Relaxed structures: PdCuSn2

One point defect at a time was put into PdCuSn2: Sn-on-Cu antisite; Cu-on-Pd antisite; Sn-on-Pd antisite. The perfect cell has 36 atoms. Its lattice was held, and the atoms relaxed.

PdCuSn2 (P-3m1), relaxed in r2SCAN:
{"group": "P-3m1", "cell": {"a": 4.096, "c": 5.321}, "sites": [["Cu", "1b", 0, 0, 0.5], ["Pd", "1a", 0, 0, 0], ["Sn", "2d", "1/3", "2/3", 0.7425]]}

A neutral Sn-on-Cu antisite in PdCuSn2 (P-3m1), 36-atom cell, relaxed in r2SCAN:
{"group": "R-3m", "cell": {"a": 12.288, "c": 15.963}, "sites": [["Cu", "6c", 0, 0, 0.3339], ["Cu", "18f", 0, 0.3359, 0], ["Pd", "3b", 0, 0, 0.5], ["Pd", "6c", 0, 0, 0.1677], ["Pd", "18g", 0, 0.3351, 0.5], ["Sn", "3a", 0, 0, 0], ["Sn", "18h", 0.0928, 0.5464, 0.7512], ["Sn", "18h", 0.1107, 0.2214, 0.7469], ["Sn", "18h", 0.1108, 0.2216, 0.4135]]}

A neutral Sn-on-Cu antisite in PdCuSn2 (P-3m1), 36-atom cell, relaxed in PBEsol:
{"group": "R-3m", "cell": {"a": 12.234, "c": 15.823}, "sites": [["Cu", "6c", 0, 0, 0.3338], ["Cu", "18f", 0, 0.3357, 0], ["Pd", "3b", 0, 0, 0.5], ["Pd", "6c", 0, 0, 0.1675], ["Pd", "18g", 0, 0.3349, 0.5], ["Sn", "3a", 0, 0, 0], ["Sn", "18h", 0.0934, 0.5467, 0.7514], ["Sn", "18h", 0.1107, 0.2214, 0.7473], ["Sn", "18h", 0.1107, 0.2215, 0.4137]]}

A neutral Cu-on-Pd antisite in PdCuSn2 (P-3m1), 36-atom cell, relaxed in r2SCAN:
{"group": "R-3m", "cell": {"a": 12.288, "c": 15.963}, "sites": [["Cu", "3a", 0, 0, 0], ["Cu", "3b", 0, 0, 0.5], ["Cu", "6c", 0, 0, 0.1619], ["Cu", "18g", 0, 0.3335, 0.5], ["Pd", "6c", 0, 0, 0.3322], ["Pd", "18f", 0, 0.3342, 0], ["Sn", "18h", 0.1108, 0.2216, 0.2461], ["Sn", "18h", 0.1109, 0.2218, 0.5808], ["Sn", "18h", 0.111, 0.5555, 0.5823]]}

A neutral Cu-on-Pd antisite in PdCuSn2 (P-3m1), 36-atom cell, relaxed in PBEsol:
{"group": "R-3m", "cell": {"a": 12.234, "c": 15.823}, "sites": [["Cu", "3a", 0, 0, 0], ["Cu", "3b", 0, 0, 0.5], ["Cu", "6c", 0, 0, 0.1621], ["Cu", "18g", 0, 0.3336, 0.5], ["Pd", "6c", 0, 0, 0.3323], ["Pd", "18f", 0, 0.3342, 0], ["Sn", "18h", 0.1108, 0.2216, 0.2464], ["Sn", "18h", 0.1109, 0.2219, 0.581], ["Sn", "18h", 0.1111, 0.2221, 0.9159]]}

A neutral Sn-on-Pd antisite in PdCuSn2 (P-3m1), 36-atom cell, relaxed in r2SCAN:
{"group": "R-3m", "cell": {"a": 12.288, "c": 15.963}, "sites": [["Cu", "3b", 0, 0, 0.5], ["Cu", "6c", 0, 0, 0.1649], ["Cu", "18g", 0, 0.326, 0.5], ["Pd", "6c", 0, 0, 0.3319], ["Pd", "18f", 0, 0.3351, 0], ["Sn", "3a", 0, 0, 0], ["Sn", "18h", 0.0944, 0.5472, 0.5757], ["Sn", "18h", 0.1095, 0.219, 0.5821], ["Sn", "18h", 0.111, 0.222, 0.2458]]}

A neutral Sn-on-Pd antisite in PdCuSn2 (P-3m1), 36-atom cell, relaxed in PBEsol:
{"group": "R-3m", "cell": {"a": 12.234, "c": 15.823}, "sites": [["Cu", "3b", 0, 0, 0.5], ["Cu", "6c", 0, 0, 0.165], ["Cu", "18g", 0, 0.3256, 0.5], ["Pd", "6c", 0, 0, 0.3319], ["Pd", "18f", 0, 0.3344, 0], ["Sn", "3a", 0, 0, 0], ["Sn", "18h", 0.0948, 0.5474, 0.5756], ["Sn", "18h", 0.1095, 0.219, 0.5825], ["Sn", "18h", 0.1111, 0.2222, 0.2463]]}
